Relaxed crystal structures

K2LiVCl6 (C2/m), relaxed in r2SCAN+U+rVV10:
{"group": "C2/m", "cell": {"a": 11.715, "b": 6.822, "c": 6.055, "beta": 99.37}, "sites": [["K", "4i", 0.3316, 0, 0.2631], ["Li", "2a", 0, 0, 0], ["V", "2c", 0, 0, 0.5], ["Cl", "4i", 0.1651, 0, 0.7941], ["Cl", "8j", 0.0838, 0.2437, 0.2953]]}

KVCl3 (Pnma), relaxed in r2SCAN+U+rVV10:
{"group": "Pnma", "cell": {"a": 6.096, "b": 6.894, "c": 11.604}, "sites": [["K", "4c", 0.2397, 0.25, 0.0889], ["V", "4c", 0.0919, 0.25, 0.7498], ["Cl", "4c", 0.3438, 0.25, 0.5817], ["Cl", "8d", 0.1574, 0.5045, 0.3352]]}

LiVCl3 (P6322), relaxed in HSE06:
{"group": "P6_322", "cell": {"a": 6.301, "c": 5.952}, "sites": [["Li", "2c", "1/3", "2/3", 0.25], ["V", "2b", 0, 0, 0.25], ["Cl", "6g", 0.315, 0, 0]]}

LiVCl3 (C2/m), relaxed in r2SCAN+U+rVV10:
{"group": "C2/m", "cell": {"a": 6.376, "b": 10.964, "c": 6.423, "beta": 112.68}, "sites": [["V", "4g", 0, 0.1689, 0], ["Li", "4i", 0.6455, 0, 0.3459], ["Cl", "4i", 0.2429, 0, 0.2449], ["Cl", "8j", 0.2699, 0.3233, 0.2365]]}
